Relaxed structures from a DFT study of these cases:
- F in place of one Ti atom 1.3 Å below the Al-terminated γ-TiAl(110) surface; indices of the four-atom cell
- F in place of one Ti atom 4.2 Å below the Al-terminated γ-TiAl(110) surface; indices of the four-atom cell

They can include metastable forms, forms that only their symmetry keeps from distorting, and reference structures, such as a clean host or a free molecule. Many lattices were held, and may come from another functional. Learned potentials proposed many of the starting structures, and made any amorphous part.

A slab (30 Al, 1 F and 23 Ti atoms), relaxed in rev-vdW-DF2 with the first 18 atoms held:
54
Lattice="8.5959 0 0 -2.7507 7.9604 0 0 0 24.7" pbc="T T F"
Al 4.298 0 5.5
Al -0.459 1.327 5.5
Al 3.381 2.654 5.5
Al -1.375 3.98 5.5
Al 2.464 5.307 5.5
Al -2.292 6.634 5.5
Ti 1.92 0.663 6.904
Ti 5.759 1.99 6.904
Ti 1.003 3.317 6.904
Ti 4.842 4.644 6.904
Ti 0.086 5.97 6.904
Ti 3.925 7.297 6.904
Al 4.298 0 8.307
Al -0.459 1.327 8.307
Al 3.381 2.654 8.307
Al -1.375 3.98 8.307
Al 2.464 5.307 8.307
Al -2.292 6.634 8.307
Ti 1.922 0.662 9.719
Ti 5.764 1.99 9.737
Ti 1.002 3.318 9.735
Ti 4.841 4.644 9.736
Ti 0.081 5.969 9.724
Ti 3.926 7.298 9.722
Al -0.442 1.332 11.113
Al 3.37 2.65 11.122
Al -1.366 3.99 11.126
Al 2.452 5.304 11.118
Al -2.287 6.629 11.117
Al 1.539 7.958 11.114
Ti 1.905 0.657 12.508
Ti 5.801 2.002 12.493
Ti 4.809 4.632 12.507
Ti 0.09 5.966 12.535
Ti 3.924 7.298 12.476
Ti 0.998 3.322 12.558
Al -0.429 1.317 13.918
Al 3.358 2.646 13.915
Al 2.463 5.328 13.908
Al -2.287 6.633 13.925
Al 1.536 7.951 13.907
Al -1.378 3.993 13.956
Ti 5.738 1.968 15.216
Ti 4.845 4.657 15.296
Ti 3.899 7.301 15.291
Ti 1.942 0.646 15.372
Ti 0.088 5.939 15.395
Al 4.363 0.043 16.625
Al -0.47 1.415 16.638
Al 6.277 6.641 16.643
Al 3.524 2.703 16.684
Al 2.678 5.352 16.751
Al 6.773 3.789 16.868
F 0.924 4.81 16.912

A slab (30 Al, 1 F and 23 Ti atoms), relaxed in rev-vdW-DF2 with the first 18 atoms held:
54
Lattice="8.5959 0 0 -2.7507 7.9604 0 0 0 24.7" pbc="T T F"
Al 4.298 0 5.5
Al -0.459 1.327 5.5
Al 3.381 2.654 5.5
Al -1.375 3.98 5.5
Al 2.464 5.307 5.5
Al -2.292 6.634 5.5
Ti 1.92 0.663 6.904
Ti 5.759 1.99 6.904
Ti 1.003 3.317 6.904
Ti 4.842 4.644 6.904
Ti 0.086 5.97 6.904
Ti 3.925 7.297 6.904
Al 4.298 0 8.307
Al -0.459 1.327 8.307
Al 3.381 2.654 8.307
Al -1.375 3.98 8.307
Al 2.464 5.307 8.307
Al -2.292 6.634 8.307
Ti 1.922 0.664 9.725
Ti 5.762 1.99 9.737
Ti 1.001 3.316 9.737
Ti 4.839 4.645 9.737
Ti 0.082 5.971 9.716
Ti 3.926 7.298 9.722
Al 4.288 0.006 11.115
Al -0.447 1.334 11.122
Al 3.372 2.648 11.126
Al -1.369 3.985 11.123
Al 2.451 5.298 11.113
Al -2.284 6.636 11.112
Ti 1.902 0.669 12.536
Ti 5.789 2.002 12.511
Ti 4.811 4.639 12.507
Ti 0.09 5.974 12.497
Ti 3.929 7.301 12.464
Ti 0.998 3.309 12.565
Al 4.282 0.008 13.905
Al 3.387 2.648 13.915
Al -1.362 4 13.919
Al 2.439 5.299 13.906
Al -2.277 6.64 13.915
Al 8.133 1.328 13.965
Ti 3.926 7.263 15.206
Ti 5.684 1.985 15.318
Ti 4.876 4.65 15.31
Ti 1.913 0.716 15.412
Ti 0.082 6.005 15.354
Al -1.299 3.897 16.642
Al 2.515 5.31 16.637
Al 6.283 6.644 16.636
Al 1.637 7.946 16.624
Al 7.717 1.155 16.831
Al 3.587 2.776 16.78
F 1.894 2.087 16.97

A slab (30 Al, 1 F and 23 Ti atoms), relaxed in rev-vdW-DF2 with the first 18 atoms held:
54
Lattice="8.5959 0 0 -2.7507 7.9604 0 0 0 24.7" pbc="T T F"
Al 4.298 0 5.5
Al -0.459 1.327 5.5
Al 3.381 2.654 5.5
Al -1.375 3.98 5.5
Al 2.464 5.307 5.5
Al -2.292 6.634 5.5
Ti 1.92 0.663 6.904
Ti 5.759 1.99 6.904
Ti 1.003 3.317 6.904
Ti 4.842 4.644 6.904
Ti 0.086 5.97 6.904
Ti 3.925 7.297 6.904
Al 4.298 0 8.307
Al -0.459 1.327 8.307
Al 3.381 2.654 8.307
Al -1.375 3.98 8.307
Al 2.464 5.307 8.307
Al -2.292 6.634 8.307
Ti 1.92 0.662 9.721
Ti 5.772 1.992 9.739
Ti 1 3.313 9.746
Ti 4.835 4.644 9.731
Ti 0.085 5.973 9.715
Ti 3.926 7.297 9.732
Al 4.304 0.012 11.113
Al -0.454 1.331 11.137
Al 3.38 2.642 11.123
Al -1.368 3.985 11.118
Al 2.456 5.299 11.118
Al 6.303 6.626 11.112
Ti 1.906 0.65 12.483
Ti 5.811 2.003 12.536
Ti 4.791 4.63 12.504
Ti 0.113 5.986 12.463
Ti 3.918 7.294 12.5
Ti 1.011 3.312 12.596
Al 3.385 2.646 13.907
Al -1.369 3.983 13.88
Al 2.462 5.29 13.941
Al -2.274 6.648 13.872
Al 1.541 7.953 13.919
Al 8.125 1.323 13.998
Ti 1.926 0.714 15.266
Ti 5.639 1.996 15.33
Ti 4.965 4.673 15.257
Ti 0.091 5.911 15.285
Ti 3.899 7.261 15.313
Al 0.94 3.276 15.489
Al 7.152 3.999 16.629
Al -2.245 6.667 16.578
Al 3.374 2.637 16.716
Al 2.533 5.398 16.729
Al 1.49 7.94 16.653
F 2.88 4.015 17.949

A slab (30 Al, 1 F and 23 Ti atoms), relaxed in rev-vdW-DF2 with the first 18 atoms held:
54
Lattice="8.5959 0 0 -2.7507 7.9604 0 0 0 24.7" pbc="T T F"
Al 4.298 0 5.5
Al -0.459 1.327 5.5
Al 3.381 2.654 5.5
Al -1.375 3.98 5.5
Al 2.464 5.307 5.5
Al -2.292 6.634 5.5
Ti 1.92 0.663 6.904
Ti 5.759 1.99 6.904
Ti 1.003 3.317 6.904
Ti 4.842 4.644 6.904
Ti 0.086 5.97 6.904
Ti 3.925 7.297 6.904
Al 4.298 0 8.307
Al -0.459 1.327 8.307
Al 3.381 2.654 8.307
Al -1.375 3.98 8.307
Al 2.464 5.307 8.307
Al -2.292 6.634 8.307
Ti 1.946 0.665 9.727
Ti 0.956 3.308 9.727
Ti 0.091 5.972 9.727
Ti 3.918 7.297 9.729
Ti 5.766 1.998 9.768
Ti 4.87 4.645 9.75
Al 3.339 2.652 11.04
Al 4.321 0.007 11.132
Al 8.12 1.326 11.128
Al -1.353 3.976 11.134
Al 2.487 5.304 11.124
Al 6.31 6.61 11.131
Ti 1.883 0.64 12.487
Ti 1.09 3.314 12.496
Ti 4.886 4.525 12.519
Ti 0.129 5.966 12.519
Ti 3.956 7.303 12.513
F 5.062 2.425 13.192
Al -0.42 1.341 13.919
Al 3.283 2.643 13.935
Al 2.513 5.292 13.942
Al -2.263 6.637 13.931
Al 1.547 7.868 13.934
Al -1.29 4.072 13.963
Ti 5.781 2.024 15.206
Ti 1.986 0.701 15.337
Ti 0.975 3.344 15.384
Ti 4.893 4.746 15.405
Ti 0.104 5.99 15.429
Ti 3.934 7.344 15.358
Al -0.462 1.359 16.64
Al 3.461 2.699 16.627
Al 4.342 0.07 16.652
Al 7.219 3.978 16.678
Al 2.487 5.34 16.687
Al -2.272 6.702 16.687
